Relaxed crystal structures

SiAs (P-3m1), relaxed in r2SCAN:
{"group": "P-3m1", "cell": {"a": 3.684, "c": 8.203}, "sites": [["Si", "2c", 0, 0, 0.1419], ["As", "2d", "1/3", "2/3", 0.2719]]}

SiAs (R3m), relaxed in r2SCAN:
{"group": "R3m", "cell": {"a": 3.671, "c": 24.579}, "sites": [["Si", "3a", 0, 0, 0.0481], ["Si", "3a", 0, 0, 0.9523], ["As", "3a", 0, 0, 0.2417], ["As", "3a", 0, 0, 0.4254]]}

Si2SbAs (R3m), relaxed in r2SCAN:
{"group": "R3m", "cell": {"a": 3.829, "c": 25.07}, "sites": [["Si", "3a", 0, 0, 0.0475], ["Si", "3a", 0, 0, 0.9539], ["As", "3a", 0, 0, 0.246], ["Sb", "3a", 0, 0, 0.4315]]}
